Relaxed structures: Ag2CrO2

The outermost plane of Ag on both faces of a (10-10) film of Ag2CrO2 was replaced by Na, Cu or Au. The film has 20 atoms in its cell. They relaxed, at the in-plane lattice that an earlier step gave it.

A (10-10) film of Ag2CrO2, about 10 Å thick, spin-polarized, relaxed in PBEsol:
20
Lattice="2.9086 0 0 0 8.6669 0 0 0 22.236" pbc="T T F"
O 0 0.964 6.5
Ag 0 3.225 6.685
Cr 1.454 0.214 7.346
Ag 0 5.512 8.144
O 0 7.721 8.088
O 1.454 1.015 9.018
Ag 1.454 3.294 9.061
Cr 0 8.636 9.835
Ag 1.454 5.473 10.71
O 1.454 7.695 10.699
O 0 0.972 11.538
Ag 0 3.194 11.526
Cr 1.454 0.031 12.401
Ag 0 5.372 13.176
O 0 7.652 13.218
O 1.454 0.946 14.148
Ag 1.454 3.155 14.092
Cr 0 8.453 14.89
Ag 1.454 5.442 15.551
O 1.454 7.702 15.736

A (10-10) film of Ag2CrO2, about 10 Å thick, spin-polarized, relaxed in r2SCAN:
20
Lattice="2.9086 0 0 0 8.6669 0 0 0 22.236" pbc="T T F"
O 0 1.012 6.429
Ag 0 3.208 6.655
Cr 1.454 0.215 7.295
O 0 7.737 8.042
Ag 0 5.538 8.06
O 1.454 1.035 8.978
Ag 1.454 3.302 9.047
Cr 0 8.658 9.826
Ag 1.454 5.484 10.694
O 1.454 7.683 10.69
O 0 0.984 11.546
Ag 0 3.183 11.542
Cr 1.454 0.008 12.41
Ag 0 5.365 13.189
O 0 7.632 13.258
O 1.454 0.93 14.194
Ag 1.454 3.129 14.176
Cr 0 8.452 14.941
Ag 1.454 5.458 15.581
O 1.454 7.655 15.807

A (10-10) film of Ag2CrO2, about 10 Å thick, with Na for the outermost Ag, spin-polarized, relaxed in PBEsol:
20
Lattice="2.9086 0 0 0 8.6669 0 0 0 22.2339" pbc="T T F"
O 0 0.828 6.411
Na 0 3.014 6.409
Cr 1.454 0.109 7.32
O 0 7.663 8.114
Ag 0 5.447 8.214
O 1.454 0.995 8.966
Ag 1.454 3.257 9.049
Cr 0 8.629 9.83
Ag 1.454 5.47 10.716
O 1.454 7.692 10.705
O 0 0.975 11.529
Ag 0 3.197 11.518
Cr 1.454 0.038 12.404
Ag 0 5.41 13.185
O 0 7.672 13.268
Ag 1.454 3.219 14.02
O 1.454 1.003 14.12
Cr 0 8.558 14.914
Na 1.454 5.653 15.825
O 1.454 7.839 15.823

A (10-10) film of Ag2CrO2, about 10 Å thick, with Na for the outermost Ag, spin-polarized, relaxed in r2SCAN:
20
Lattice="2.9086 0 0 0 8.6669 0 0 0 22.2339" pbc="T T F"
O 0 0.867 6.341
Na 0 2.997 6.404
Cr 1.454 0.107 7.268
O 0 7.669 8.071
Ag 0 5.469 8.185
O 1.454 1.009 8.929
Ag 1.454 3.254 9.026
Cr 0 8.645 9.819
Ag 1.454 5.477 10.71
O 1.454 7.679 10.701
O 0 0.988 11.533
Ag 0 3.189 11.524
Cr 1.454 0.022 12.415
Ag 0 5.413 13.208
O 0 7.658 13.305
Ag 1.454 3.198 14.049
O 1.454 0.998 14.163
Cr 0 8.56 14.966
Na 1.454 5.67 15.83
O 1.454 7.8 15.893

A (10-10) film of Ag2CrO2, about 10 Å thick, with Cu for the outermost Ag, spin-polarized, relaxed in PBEsol:
20
Lattice="2.9086 0 0 0 8.6669 0 0 0 22.2339" pbc="T T F"
O 0 1.276 6.599
Cu 0 3.138 6.965
Cr 1.454 0.375 7.37
Ag 0 5.548 8.024
O 0 7.828 8.02
O 1.454 1.071 9.086
Ag 1.454 3.372 9.083
Cr 0 8.665 9.833
Ag 1.454 5.5 10.702
O 1.454 7.702 10.674
Ag 0 3.167 11.532
O 0 0.964 11.56
Cr 1.454 0.002 12.401
O 0 7.596 13.148
Ag 0 5.295 13.151
O 1.454 0.839 14.214
Ag 1.454 3.119 14.21
Cr 0 8.292 14.864
Cu 1.454 5.529 15.269
O 1.454 7.391 15.635

A (10-10) film of Ag2CrO2, about 10 Å thick, with Cu for the outermost Ag, spin-polarized, relaxed in r2SCAN:
20
Lattice="2.9086 0 0 0 8.6669 0 0 0 22.2339" pbc="T T F"
O 0 1.333 6.536
Cu 0 3.171 6.908
Cr 1.454 0.388 7.319
Ag 0 5.599 7.962
O 0 7.854 7.973
O 1.454 1.104 9.048
Ag 1.454 3.395 9.038
Cr 0 0.029 9.827
Ag 1.454 5.508 10.71
O 1.454 7.694 10.66
Ag 0 3.159 11.524
O 0 0.973 11.574
Cr 1.454 8.638 12.407
Ag 0 5.272 13.196
O 0 7.563 13.186
O 1.454 0.813 14.261
Ag 1.454 3.068 14.272
Cr 0 8.279 14.914
Cu 1.454 5.496 15.326
O 1.454 7.334 15.698

A (10-10) film of Ag2CrO2, about 10 Å thick, with Au for the outermost Ag, spin-polarized, relaxed in PBEsol:
20
Lattice="2.9086 0 0 0 8.6669 0 0 0 22.2339" pbc="T T F"
O 0 0.935 6.492
Au 0 3.258 6.724
Cr 1.454 0.209 7.339
Ag 0 5.532 8.119
O 0 7.717 8.092
O 1.454 1.002 9.017
Ag 1.454 3.286 9.088
Cr 0 8.631 9.834
Ag 1.454 5.475 10.695
O 1.454 7.693 10.701
O 0 0.974 11.533
Ag 0 3.192 11.539
Cr 1.454 0.036 12.4
Ag 0 5.381 13.146
O 0 7.665 13.217
O 1.454 0.95 14.142
Ag 1.454 3.135 14.115
Cr 0 8.457 14.895
Au 1.454 5.409 15.51
O 1.454 7.732 15.742

A (10-10) film of Ag2CrO2, about 10 Å thick, with Au for the outermost Ag, spin-polarized, relaxed in r2SCAN:
20
Lattice="2.9086 0 0 0 8.6669 0 0 0 22.2339" pbc="T T F"
O 0 0.981 6.426
Au 0 3.201 6.71
Cr 1.454 0.2 7.295
Ag 0 5.546 7.957
O 0 7.722 8.046
O 1.454 1.012 8.977
Ag 1.454 3.293 9.091
Cr 0 8.647 9.827
Ag 1.454 5.486 10.663
O 1.454 7.68 10.697
O 0 0.987 11.537
Ag 0 3.181 11.571
Cr 1.454 0.02 12.407
Ag 0 5.374 13.143
O 0 7.655 13.257
O 1.454 0.945 14.188
Ag 1.454 3.121 14.277
Cr 0 8.467 14.939
Au 1.454 5.466 15.524
O 1.454 7.686 15.807
